Relaxed point defects in ZnO (P63mc)

Each is one defect in a periodic cell, named by the atoms that it adds and removes. Nearby atoms may have rearranged, and its site needn't be the most stable one. Unless it was free, the lattice is the bulk crystal's, which may come from another functional.

Ag in place of one Zn atom (AgO70Zn69, charge +1, atomic moments summing to 1.9 μB), relaxed in r2SCAN:
140
Lattice="9.7045 5.6029 -5.2122 3.2348 11.2058 5.2122 11.322 -2.8015 5.2122" pbc="T T T"
O 8.089 4.674 -3.231
O 11.313 4.689 -3.236
O 9.669 7.506 -2.995
Zn 6.467 3.733 -2.606
Zn 9.708 3.742 -2.59
Zn 8.042 6.52 -2.552
Zn 11.324 6.538 -2.573
O 6.47 3.734 -0.631
O 9.706 3.738 -0.616
O 12.929 3.738 -0.631
O 16.152 3.735 -0.642
O 8.075 6.527 -0.585
O 11.33 6.537 -0.603
O 14.555 6.541 -0.642
O 12.941 9.335 -0.632
O 9.712 9.368 -0.569
O 11.332 12.141 -0.628
Zn 3.255 1.87 -0.012
Zn 6.481 1.87 0
Zn 9.706 1.87 0.006
Zn 12.941 1.875 0.001
Zn 4.86 4.671 -0.002
Zn 8.084 4.658 0.019
Zn 11.321 4.671 0.018
Zn 14.541 4.678 -0.013
Zn 17.758 4.662 -0.003
Zn 6.459 7.469 0.019
Zn 9.703 7.48 0.003
Zn 12.949 7.477 0.01
Zn 16.175 7.459 -0.006
Zn 8.078 10.279 0.026
Zn 11.348 10.284 0.026
Zn 14.561 10.256 0.01
Zn 12.954 13.056 0.012
O 4.84 -0.931 1.969
O 3.214 1.865 1.964
O 6.468 1.862 1.979
O 9.703 1.862 1.983
O 12.945 1.872 1.978
O 16.18 1.871 1.968
O 1.613 4.673 1.986
O 4.846 4.66 1.973
O 8.08 4.659 1.991
O 11.319 4.666 1.991
O 14.557 4.669 1.964
O 17.788 4.667 1.969
O 6.46 7.461 1.988
O 9.702 7.471 1.982
O 12.943 7.472 1.983
O 16.183 7.467 1.974
O 19.409 7.482 1.985
O 8.078 10.275 1.998
O 11.329 10.279 1.998
O 14.556 10.273 1.988
O 17.783 10.279 1.979
O 9.709 13.075 1.974
O 12.943 13.084 1.987
O 16.163 13.081 1.983
Zn 4.842 0.935 2.59
Zn 8.082 0.928 2.604
Zn 11.327 0.935 2.583
Zn 14.566 0.941 2.604
Zn 3.231 3.731 2.604
Zn 6.459 3.728 2.611
Zn 9.698 3.731 2.609
Zn 12.945 3.741 2.604
Zn 16.167 3.736 2.601
Zn 4.847 6.523 2.614
Zn 8.084 6.533 2.604
Zn 11.322 6.541 2.606
Zn 14.562 6.534 2.595
Zn 17.798 6.534 2.609
Zn 6.463 9.328 2.611
Zn 9.706 9.34 2.606
Zn 12.942 9.337 2.616
Zn 16.174 9.335 2.608
Zn 19.399 9.356 2.609
Zn 8.093 12.146 2.608
Zn 11.326 12.148 2.61
Zn 14.556 12.14 2.619
Zn 17.782 12.15 2.601
Zn 16.165 14.947 2.604
Zn 21.022 6.599 2.679
O 9.572 -1.976 4.524
O 11.336 1.091 4.546
O 5.009 12.034 4.473
O 8.101 0.923 4.587
O 14.554 0.937 4.586
O 6.469 3.723 4.587
O 9.694 3.748 4.586
O 16.174 3.733 4.577
O 12.949 3.76 4.582
O 4.855 6.518 4.59
O 8.09 6.532 4.582
O 11.323 6.539 4.582
O 14.561 6.536 4.569
O 17.804 6.527 4.581
O 3.24 9.326 4.585
O 6.478 9.309 4.587
O 9.708 9.34 4.585
O 12.946 9.339 4.596
O 16.178 9.338 4.59
O 19.405 9.335 4.583
O 8.106 12.141 4.586
O 11.329 12.144 4.586
O 14.559 12.14 4.598
O 17.789 12.149 4.578
O 21.013 12.113 4.575
Zn 9.684 1.898 5.229
Zn 12.973 1.914 5.231
Zn 8.072 4.674 5.213
Zn 11.317 4.676 5.205
Zn 14.571 4.682 5.211
Zn 6.473 7.447 5.218
Zn 9.701 7.471 5.205
Zn 12.946 7.465 5.197
Zn 16.183 7.46 5.187
Zn 4.866 10.233 5.214
Zn 21.027 10.248 5.212
Zn 8.083 10.267 5.201
Zn 11.323 10.276 5.201
Zn 14.561 10.273 5.212
Zn 17.796 10.284 5.202
Zn 22.632 13.01 5.223
Zn 19.406 13.073 5.199
Ag 11.334 -0.949 5.254
O 11.319 4.664 7.183
O 14.559 4.662 7.187
O 12.942 7.449 7.174
O 16.172 7.442 7.158
O 9.701 7.471 7.186
O 11.319 10.27 7.183
O 14.557 10.266 7.203
O 17.808 10.288 7.172
Zn 16.201 9.314 7.743
Zn 12.94 3.747 7.82
Zn 11.316 6.532 7.803
Zn 14.561 6.528 7.814
Zn 9.693 9.339 7.799
Zn 12.929 9.315 7.777

Ag in place of one Zn atom (AgO70Zn69, atomic moments summing to 0.9 μB), relaxed in r2SCAN:
140
Lattice="9.7045 5.6029 -5.2122 3.2348 11.2058 5.2122 11.322 -2.8015 5.2122" pbc="T T T"
O 8.09 4.686 -3.258
O 11.332 4.665 -3.225
O 9.752 7.498 -2.912
Zn 6.475 3.743 -2.615
Zn 9.705 3.748 -2.61
Zn 8.087 6.538 -2.578
Zn 11.383 6.512 -2.548
O 1.761 0.818 -0.691
O 6.47 3.738 -0.639
O 9.705 3.746 -0.634
O 12.939 3.73 -0.629
O 16.154 3.735 -0.645
O 8.073 6.529 -0.599
O 11.359 6.524 -0.569
O 14.563 6.539 -0.637
O 12.94 9.339 -0.635
O 9.711 9.38 -0.569
O 11.326 12.145 -0.638
Zn 3.243 1.859 -0.002
Zn 6.48 1.873 -0.005
Zn 9.71 1.877 -0.014
Zn 12.946 1.868 0.002
Zn 4.853 4.669 -0.007
Zn 8.086 4.664 0.011
Zn 11.326 4.659 0.021
Zn 14.546 4.676 -0.009
Zn 17.764 4.674 -0.024
Zn 6.464 7.472 0.01
Zn 9.715 7.479 -0.046
Zn 12.963 7.483 0.02
Zn 16.174 7.476 -0.011
Zn 8.079 10.283 0.02
Zn 11.345 10.288 0.02
Zn 14.554 10.271 -0.009
Zn 12.943 13.073 -0.013
O 4.845 -0.937 1.969
O 3.248 1.867 1.975
O 6.473 1.872 1.972
O 9.698 1.873 1.954
O 12.949 1.869 1.972
O 16.178 1.871 1.968
O 1.622 4.681 1.974
O 4.849 4.668 1.97
O 8.084 4.667 1.982
O 11.323 4.66 1.995
O 14.563 4.667 1.969
O 17.805 4.665 1.956
O 6.465 7.47 1.981
O 9.707 7.473 1.955
O 12.95 7.474 1.995
O 16.184 7.467 1.969
O 19.41 7.482 1.986
O 8.078 10.279 1.994
O 11.328 10.281 1.994
O 14.556 10.273 1.972
O 17.784 10.277 1.974
O 9.704 13.082 1.967
O 12.939 13.086 1.967
O 16.173 13.065 1.974
Zn 4.863 0.928 2.595
Zn 8.093 0.937 2.59
Zn 11.321 0.939 2.584
Zn 14.564 0.937 2.607
Zn 3.231 3.733 2.596
Zn 6.466 3.737 2.599
Zn 9.699 3.729 2.61
Zn 12.947 3.735 2.609
Zn 16.182 3.737 2.598
Zn 4.851 6.534 2.598
Zn 8.095 6.543 2.587
Zn 11.316 6.54 2.592
Zn 14.568 6.531 2.598
Zn 17.802 6.531 2.602
Zn 6.46 9.338 2.611
Zn 9.703 9.334 2.593
Zn 12.941 9.341 2.611
Zn 16.174 9.336 2.597
Zn 19.398 9.353 2.608
Zn 8.089 12.148 2.61
Zn 14.553 12.144 2.596
Zn 17.79 12.141 2.603
Zn 11.321 12.154 2.598
Zn 16.18 14.926 2.607
Zn 21.034 6.602 2.664
O 9.552 -1.952 4.441
O 11.288 1.106 4.524
O 8.085 0.936 4.573
O 14.552 0.931 4.586
O 6.465 3.737 4.578
O 12.948 3.748 4.585
O 16.176 3.734 4.574
O 9.684 3.768 4.583
O 4.85 6.532 4.577
O 8.09 6.538 4.569
O 11.32 6.537 4.572
O 14.569 6.535 4.571
O 17.801 6.533 4.577
O 3.235 9.338 4.572
O 6.488 9.302 4.583
O 9.704 9.336 4.572
O 12.945 9.342 4.589
O 16.182 9.341 4.574
O 19.404 9.342 4.582
O 8.108 12.14 4.584
O 14.563 12.147 4.574
O 17.795 12.143 4.578
O 21.017 12.127 4.568
O 11.328 12.152 4.571
Zn 9.671 1.909 5.223
Zn 12.935 1.874 5.209
Zn 8.072 4.684 5.209
Zn 11.317 4.669 5.2
Zn 14.565 4.674 5.207
Zn 6.474 7.45 5.209
Zn 9.703 7.47 5.199
Zn 12.945 7.461 5.182
Zn 16.184 7.471 5.196
Zn 4.873 10.227 5.223
Zn 8.083 10.268 5.2
Zn 11.315 10.283 5.182
Zn 14.569 10.281 5.191
Zn 17.794 10.28 5.213
Zn 21.026 10.262 5.204
Zn 19.41 13.076 5.201
Zn 22.635 13.052 5.187
Ag 11.246 -0.972 5.312
O 11.315 4.666 7.181
O 14.56 4.671 7.184
O 12.938 7.448 7.155
O 9.7 7.469 7.179
O 16.174 7.462 7.163
O 11.3 10.285 7.155
O 14.561 10.276 7.173
O 17.798 10.282 7.181
Zn 12.927 9.332 7.709
Zn 12.939 3.747 7.807
Zn 11.318 6.535 7.798
Zn 14.562 6.541 7.801
Zn 9.699 9.337 7.799
Zn 16.181 9.333 7.798

P in place of one O atom (O35PZn36, charge +1), relaxed in r2SCAN:
72
Lattice="9.7045 0 0 4.8523 8.4044 0 0 0 10.4244" pbc="T T T"
Zn 4.87 4.675 0.045
Zn 11.357 4.685 0.027
Zn 12.95 7.447 0.025
Zn 6.54 1.853 0.06
Zn 8.145 4.629 0.057
Zn 2.107 0.657 1.677
O 3.57 1.906 1.764
O 6.613 7.161 1.771
O 6.632 1.814 2.029
O 8.213 4.543 2.024
O 4.89 4.65 2
O 11.353 4.677 1.981
O 12.942 7.426 1.979
O 9.721 7.459 1.97
Zn 5.002 0.905 2.622
Zn 3.246 3.688 2.555
Zn 6.512 3.707 2.602
Zn 8.191 6.407 2.62
Zn 11.344 6.517 2.603
Zn 4.902 6.555 2.555
Zn 8.123 0.821 2.811
Zn 9.814 3.727 2.796
P 10.275 1.514 2.965
O 1.261 1.139 4.531
O 3.147 3.77 4.539
O 4.779 6.599 4.541
O 4.697 0.972 4.569
O 6.393 3.779 4.572
O 7.979 6.646 4.568
O 11.259 6.574 4.571
O 7.88 0.962 4.822
O 9.58 3.891 4.809
Zn 3.091 1.926 5.141
Zn 4.774 4.719 5.137
Zn 6.353 7.567 5.137
Zn 11.283 4.734 5.243
Zn 9.653 7.501 5.184
Zn 6.269 1.95 5.265
Zn 7.919 4.796 5.261
Zn 12.865 7.472 5.25
Zn 9.357 2.066 5.471
O 3.189 1.877 7.129
O 4.839 4.676 7.118
O 6.436 7.506 7.127
O 9.686 7.475 7.148
O 6.413 1.923 7.232
O 8.011 4.684 7.229
O 11.303 4.697 7.21
O 12.902 7.468 7.217
O 9.67 1.885 7.4
Zn 1.635 0.922 7.799
Zn 4.821 0.923 7.754
Zn 7.969 0.91 7.824
Zn 3.226 3.772 7.753
Zn 9.666 3.844 7.822
Zn 4.814 6.523 7.755
Zn 8.071 6.562 7.752
Zn 11.28 6.554 7.844
Zn 6.407 3.769 7.892
O 4.984 0.891 9.719
O 3.26 3.801 9.722
O 4.82 6.502 9.724
O 8.196 6.454 9.717
O 8.139 0.909 9.819
O 9.76 3.718 9.816
O 11.341 6.532 9.801
O 1.757 0.863 9.884
O 6.495 3.728 9.864
Zn 9.785 1.833 10.001
Zn 3.474 1.972 10.218
Zn 6.511 7.232 10.224
Zn 9.733 7.463 10.423

P in place of one O atom (O35PZn36, charge +3), loosely relaxed in r2SCAN:
72
Lattice="9.7045 0 0 4.8523 8.4044 0 0 0 10.4244" pbc="T T T"
Zn 6.461 7.365 0.149
O 1.429 1.11 0.215
P 1.409 1.703 1.76
O 6.352 1.859 1.946
O 3.015 2.056 1.883
O 8.208 4.475 1.935
O 4.854 4.565 1.899
O 11.362 4.848 1.939
O 9.64 7.533 1.966
O 12.98 7.533 1.975
O 6.522 7.04 2.072
Zn 9.871 3.629 2.432
Zn 4.694 0.969 2.571
Zn 6.497 3.741 2.566
Zn 3.211 3.933 2.647
Zn 8.241 6.313 2.62
Zn 4.744 6.372 2.569
Zn 11.278 6.653 2.595
Zn 7.729 0.819 2.736
Zn 1.377 0.089 3.289
O 4.789 0.978 4.521
O 9.764 3.675 4.454
O 6.466 3.758 4.53
O 4.881 6.576 4.548
O 11.33 6.621 4.549
O 8.082 0.976 4.603
O 3.227 3.759 4.577
O 8.139 6.491 4.582
O 1.596 0.789 5.063
Zn 8.144 4.593 5.131
Zn 11.303 4.743 5.123
Zn 3.249 1.932 5.241
Zn 6.401 1.917 5.193
Zn 4.864 4.676 5.202
Zn 9.703 7.516 5.203
Zn 12.965 7.469 5.224
Zn 9.654 1.926 5.281
Zn 6.538 7.112 5.463
O 6.41 1.906 7.147
O 8.056 4.705 7.103
O 11.317 4.753 7.084
O 4.848 4.718 7.159
O 9.665 7.5 7.166
O 12.944 7.483 7.173
Zn 1.609 0.899 7.308
O 3.217 1.927 7.256
O 9.664 1.914 7.367
O 6.457 7.405 7.372
Zn 7.955 0.915 7.747
Zn 3.203 3.837 7.736
Zn 9.707 3.897 7.697
Zn 4.836 0.937 7.789
Zn 6.458 3.774 7.769
Zn 11.296 6.591 7.779
Zn 4.783 6.529 7.906
Zn 8.131 6.511 7.889
O 3.194 3.847 9.717
O 6.466 3.76 9.747
O 9.727 3.889 9.69
O 11.308 6.635 9.749
O 4.813 0.953 9.778
O 8.019 0.962 9.755
Zn 9.57 2.019 9.771
O 8.065 6.576 9.845
O 4.835 6.601 9.86
Zn 3.334 2.027 10.192
Zn 6.43 1.917 10.394
Zn 4.858 4.699 10.362
Zn 8.065 4.688 10.404
Zn 11.323 4.795 10.402
Zn 9.693 7.494 10.419
Zn 12.913 7.522 10.418

P in place of one O atom (O35PZn36, atomic moments summing to 0.7 μB), loosely relaxed in r2SCAN:
72
Lattice="9.7045 0 0 4.8523 8.4044 0 0 0 10.4244" pbc="T T T"
Zn 4.858 4.675 0.016
P 9.709 1.852 1.936
O 3.244 1.845 1.978
O 6.444 1.857 1.975
O 4.83 4.652 1.987
O 8.039 4.739 1.956
O 11.315 4.694 1.973
O 6.512 7.378 1.957
O 12.912 7.436 1.974
O 9.721 7.485 1.981
Zn 4.841 0.932 2.617
Zn 3.209 3.722 2.591
Zn 6.47 3.742 2.58
Zn 4.857 6.53 2.579
Zn 8.124 6.547 2.626
Zn 11.305 6.525 2.618
Zn 1.774 0.758 2.719
Zn 9.649 3.929 2.701
Zn 7.865 0.792 2.779
O 4.866 0.937 4.583
O 3.241 3.741 4.566
O 6.47 3.743 4.561
O 4.857 6.536 4.562
O 8.113 6.557 4.594
O 11.327 6.554 4.584
O 1.684 0.902 4.676
O 8.043 0.91 4.707
O 9.709 3.81 4.67
Zn 9.727 1.883 5.124
Zn 3.279 1.899 5.239
Zn 4.856 4.673 5.208
Zn 8.052 4.698 5.232
Zn 11.365 4.695 5.231
Zn 6.472 7.426 5.243
Zn 6.439 1.911 5.259
Zn 12.958 7.424 5.261
Zn 9.725 7.487 5.252
O 9.711 1.874 7.127
O 3.271 1.89 7.194
O 6.445 1.89 7.21
O 4.852 4.67 7.183
O 8.052 4.688 7.187
O 11.36 4.69 7.188
O 6.467 7.433 7.195
O 12.946 7.44 7.212
O 9.712 7.477 7.215
Zn 1.638 0.923 7.696
Zn 8.081 0.932 7.71
Zn 9.705 3.763 7.694
Zn 3.242 3.741 7.845
Zn 6.461 3.747 7.846
Zn 4.856 6.524 7.849
Zn 8.092 6.54 7.842
Zn 4.852 0.934 7.853
Zn 11.321 6.537 7.85
O 1.683 0.908 9.652
O 8.063 0.923 9.676
O 9.712 3.805 9.65
O 4.866 0.946 9.82
O 3.235 3.738 9.818
O 6.478 3.746 9.816
O 4.862 6.543 9.819
O 8.104 6.55 9.8
O 11.335 6.548 9.816
Zn 9.737 1.887 10.122
Zn 3.22 1.858 10.41
Zn 6.506 1.869 10.407
Zn 8.122 4.674 10.409
Zn 11.302 4.667 10.411
Zn 6.488 7.503 10.41
Zn 9.714 7.478 10.422
Zn 12.954 7.506 10.41

P in place of one O atom (O35PZn36, charge +2, atomic moments summing to 0.7 μB), loosely relaxed in r2SCAN:
72
Lattice="9.7045 0 0 4.8523 8.4044 0 0 0 10.4244" pbc="T T T"
Zn 6.522 1.871 0.045
Zn 4.859 4.664 0.008
Zn 11.355 4.683 0.044
Zn 12.964 7.453 0.033
Zn 8.133 4.629 0.052
Zn 2.058 0.595 1.65
O 3.481 1.878 1.8
O 6.606 7.117 1.75
O 6.58 1.839 2.02
O 8.186 4.545 2.022
O 4.859 4.643 1.97
O 11.318 4.634 2.016
O 9.742 7.453 1.969
O 12.978 7.481 2.009
Zn 4.955 0.9 2.618
Zn 3.253 3.684 2.565
Zn 6.481 3.73 2.595
Zn 8.202 6.415 2.616
Zn 4.913 6.523 2.558
Zn 11.36 6.509 2.596
Zn 8.018 0.847 2.807
Zn 9.748 3.754 2.817
P 10.325 1.502 3.036
O 1.253 1.161 4.53
O 3.158 3.765 4.541
O 4.805 6.607 4.535
O 4.738 0.971 4.573
O 6.405 3.78 4.564
O 8.009 6.643 4.563
O 11.294 6.585 4.56
O 7.965 0.987 4.771
O 9.607 3.882 4.801
Zn 4.786 4.721 5.143
Zn 3.175 1.948 5.191
Zn 6.389 7.514 5.179
Zn 9.679 7.497 5.191
Zn 6.317 1.951 5.256
Zn 7.934 4.793 5.255
Zn 11.309 4.751 5.255
Zn 12.894 7.481 5.254
Zn 9.379 2.103 5.553
O 4.839 4.674 7.115
O 6.447 7.502 7.147
O 3.196 1.874 7.152
O 6.43 1.911 7.213
O 8.021 4.682 7.214
O 11.309 4.702 7.213
O 9.707 7.473 7.15
O 12.912 7.479 7.209
O 9.676 1.891 7.457
Zn 1.65 0.914 7.813
Zn 4.833 0.919 7.763
Zn 3.228 3.776 7.763
Zn 4.815 6.518 7.755
Zn 8.094 6.558 7.751
Zn 7.96 0.9 7.855
Zn 6.413 3.764 7.867
Zn 9.671 3.877 7.851
Zn 11.301 6.555 7.857
O 4.969 0.898 9.729
O 3.24 3.784 9.731
O 8.217 6.449 9.713
O 4.813 6.5 9.72
O 8.127 0.914 9.843
O 6.493 3.734 9.839
O 9.759 3.725 9.837
O 11.361 6.529 9.822
O 1.741 0.844 9.912
Zn 9.779 1.837 9.949
Zn 3.451 1.959 10.239
Zn 6.521 7.197 10.19
Zn 9.745 7.464 10.417

P in place of one O atom (O69PZn70, charge -1), relaxed in r2SCAN:
140
Lattice="9.7045 5.6029 -5.2122 3.2348 11.2058 5.2122 11.322 -2.8015 5.2122" pbc="T T T"
O 7.995 4.561 -3.256
O 11.395 4.576 -3.252
P 9.699 7.459 -3.256
Zn 6.397 3.666 -2.605
Zn 9.699 3.789 -2.647
Zn 7.896 6.421 -2.543
Zn 11.507 6.433 -2.531
O 1.673 0.914 -0.787
O 9.697 3.743 -0.664
O 12.96 3.723 -0.662
O 16.187 3.726 -0.656
O 6.438 3.715 -0.629
O 8.013 6.492 -0.55
O 14.6 6.524 -0.628
O 12.941 9.338 -0.643
O 11.334 12.181 -0.629
O 11.4 6.495 -0.541
O 9.708 9.422 -0.549
Zn 9.704 7.469 -0.161
Zn 9.696 1.871 -0.072
Zn 12.955 1.86 -0.058
Zn 3.206 1.845 0.011
Zn 6.461 1.85 -0.004
Zn 8.072 4.628 0.007
Zn 11.328 4.621 -0.005
Zn 14.573 4.65 -0.018
Zn 17.832 4.641 -0.007
Zn 4.826 4.653 0.008
Zn 6.429 7.476 0.007
Zn 12.99 7.48 0.006
Zn 16.223 7.455 -0.012
Zn 8.052 10.297 -0.006
Zn 11.354 10.309 0.004
Zn 14.559 10.273 -0.036
Zn 12.951 13.122 -0.012
O 9.696 1.878 1.899
O 12.961 1.875 1.91
O 9.704 7.47 1.879
O 14.552 10.269 1.946
O 17.768 10.296 1.927
O 16.186 13.037 1.928
O 4.89 -0.952 1.952
O 3.367 1.849 1.975
O 16.137 1.845 1.964
O 6.526 1.866 1.966
O 11.303 4.643 1.969
O 17.659 4.641 1.956
O 4.842 4.663 1.981
O 8.08 4.655 1.982
O 14.502 4.66 1.952
O 1.671 4.794 1.971
O 6.452 7.472 1.982
O 12.955 7.471 1.98
O 16.194 7.454 1.962
O 19.368 7.577 1.957
O 8.056 10.267 1.968
O 11.33 10.283 1.978
O 9.668 13.026 1.951
O 12.934 13.095 1.963
Zn 11.325 0.956 2.474
Zn 8.1 6.546 2.535
Zn 11.304 6.534 2.523
Zn 9.694 9.322 2.524
Zn 16.174 9.327 2.548
Zn 14.549 12.144 2.548
Zn 4.945 0.906 2.609
Zn 8.129 0.921 2.591
Zn 14.526 0.915 2.607
Zn 3.201 3.714 2.582
Zn 6.459 3.729 2.59
Zn 9.692 3.717 2.599
Zn 12.911 3.717 2.603
Zn 16.084 3.705 2.606
Zn 4.841 6.53 2.591
Zn 14.573 6.519 2.57
Zn 17.839 6.503 2.567
Zn 6.447 9.336 2.6
Zn 12.938 9.337 2.578
Zn 19.394 9.414 2.576
Zn 8.055 12.121 2.604
Zn 17.809 12.147 2.554
Zn 11.314 12.159 2.569
Zn 16.236 14.885 2.577
Zn 21.035 6.745 2.67
O 9.658 -1.894 4.41
O 11.334 0.998 4.419
O 8.091 6.539 4.526
O 11.308 6.527 4.515
O 14.557 6.524 4.542
O 17.795 6.525 4.55
O 9.69 9.329 4.515
O 16.181 9.336 4.529
O 19.409 9.358 4.549
O 11.311 12.145 4.541
O 14.561 12.146 4.53
O 17.807 12.146 4.527
O 8.127 0.914 4.566
O 14.534 0.918 4.58
O 6.471 3.723 4.571
O 9.704 3.727 4.568
O 12.934 3.734 4.573
O 16.143 3.717 4.582
O 4.843 6.543 4.571
O 6.462 9.343 4.569
O 12.933 9.334 4.553
O 3.238 9.381 4.568
O 8.081 12.134 4.574
O 21.028 12.151 4.556
Zn 11.324 -0.924 4.955
Zn 12.928 7.449 5.133
Zn 16.174 7.461 5.142
Zn 11.298 10.271 5.134
Zn 14.56 10.273 5.128
Zn 9.754 1.847 5.209
Zn 12.91 1.855 5.218
Zn 8.092 4.675 5.164
Zn 11.315 4.672 5.185
Zn 14.541 4.671 5.207
Zn 6.477 7.472 5.164
Zn 9.707 7.471 5.159
Zn 4.858 10.325 5.213
Zn 8.087 10.263 5.186
Zn 17.792 10.284 5.154
Zn 21.018 10.291 5.194
Zn 19.413 13.071 5.199
Zn 22.642 13.123 5.205
O 9.717 7.477 7.137
O 12.946 7.452 7.107
O 16.179 7.46 7.113
O 11.309 10.286 7.106
O 14.562 10.276 7.105
O 17.807 10.285 7.122
O 11.325 4.709 7.164
O 14.585 4.72 7.178
Zn 12.926 9.33 7.676
Zn 16.193 9.331 7.693
Zn 12.963 3.829 7.82
Zn 11.333 6.569 7.799
Zn 14.567 6.58 7.805
Zn 9.739 9.33 7.8
